Relaxed surfaces of RhZn (Pm-3m)

Miller indices refer to the conventional cell with roughly a = 3.0 Å. A slab's termination, or an adsorbate's site, needn't be the most stable one. Unless it was free, the lattice is the bulk crystal's, which may come from another functional.

A (110) slab (7 Rh and 7 Zn atoms), relaxed in r2SCAN:
14
Lattice="2.9854 0 0 0 4.2219 0 0 0 27.0058" pbc="T T F"
Zn 1.493 2.111 7.121
Rh 0 0 7.256
Zn 1.493 0 9.308
Rh 0 2.111 9.266
Rh 0 0 11.393
Zn 1.493 2.111 11.388
Zn 1.493 0 13.503
Rh 0 2.111 13.503
Rh 0 0 15.613
Zn 1.493 2.111 15.618
Zn 1.493 0 17.698
Rh 0 2.111 17.74
Rh 0 0 19.75
Zn 1.493 2.111 19.885

A (210) slab (24 Rh and 24 Zn atoms), relaxed in r2SCAN:
48
Lattice="2.9854 0 0 0 13.3509 0 0 0 30.3611" pbc="T T F"
Rh 0 13.33 7.42
Zn 1.493 2.016 7.796
Zn 1.493 8.86 7.956
Rh 0 10.815 8.508
Rh 0 3.956 8.581
Zn 1.493 6.011 9.044
Zn 1.493 12.717 9.339
Rh 0 7.967 9.767
Rh 0 1.382 9.858
Zn 1.493 10.007 10.477
Zn 1.493 3.365 10.555
Rh 0 5.388 11.11
Rh 0 11.991 11.265
Zn 1.493 7.362 11.818
Zn 1.493 0.676 11.852
Rh 0 2.668 12.528
Rh 0 9.354 12.5
Zn 1.493 4.699 13.12
Zn 1.493 11.327 13.25
Rh 0 0.005 13.841
Rh 0 6.682 13.824
Zn 1.493 2.007 14.527
Zn 1.493 8.668 14.517
Rh 0 4.035 15.132
Rh 0 10.651 15.229
Zn 1.493 6.018 15.845
Zn 1.493 12.679 15.835
Rh 0 1.331 16.52
Rh 0 8.004 16.537
Zn 1.493 3.359 17.111
Zn 1.493 9.988 17.241
Rh 0 12.018 17.833
Rh 0 5.332 17.861
Zn 1.493 0.659 18.509
Zn 1.493 7.324 18.543
Rh 0 2.695 19.096
Rh 0 9.298 19.251
Zn 1.493 11.321 19.806
Zn 1.493 4.679 19.884
Rh 0 13.304 20.503
Rh 0 6.719 20.594
Zn 1.493 1.969 21.022
Zn 1.493 8.675 21.317
Rh 0 10.73 21.781
Rh 0 3.871 21.853
Zn 1.493 5.826 22.405
Zn 1.493 12.67 22.565
Rh 0 1.356 22.941

A (211) slab (13 Rh and 13 Zn atoms), relaxed in r2SCAN:
26
Lattice="4.2219 0 0 0 5.1708 0 0 0 28.9652" pbc="T T F"
Zn 0 2.544 7.24
Rh 0 5.132 7.342
Zn 2.111 0.981 8.324
Rh 2.111 3.545 8.331
Rh 0 1.703 9.63
Zn 0 4.274 9.668
Rh 2.111 0.04 10.819
Zn 2.111 2.625 10.797
Zn 0 0.858 12.059
Rh 0 3.439 12.055
Rh 2.111 1.728 13.248
Zn 2.111 4.313 13.265
Rh 0 0 14.483
Zn 0 2.585 14.483
Zn 2.111 0.858 15.7
Rh 2.111 3.443 15.717
Rh 0 1.731 16.91
Zn 0 4.313 16.906
Rh 2.111 5.131 18.147
Zn 2.111 2.546 18.168
Zn 0 0.897 19.298
Rh 0 3.468 19.335
Rh 2.111 1.626 20.634
Zn 2.111 4.189 20.642
Rh 0 0.038 21.624
Zn 0 2.626 21.726

A (100) slab (5 Rh and 5 Zn atoms), relaxed in r2SCAN with the first 4 atoms held:
10
Lattice="2.9854 0 0 0 2.9854 0 0 0 27.7741" pbc="T T F"
Zn 1.493 1.493 11.648
Rh 0 0 13.141
Zn 1.493 1.493 14.633
Rh 0 0 16.126
Rh 0 0 7.289
Zn 1.493 1.493 8.679
Rh 0 0 10.161
Zn 1.493 1.493 17.62
Rh 0 0 19.153
Zn 1.493 1.493 20.51
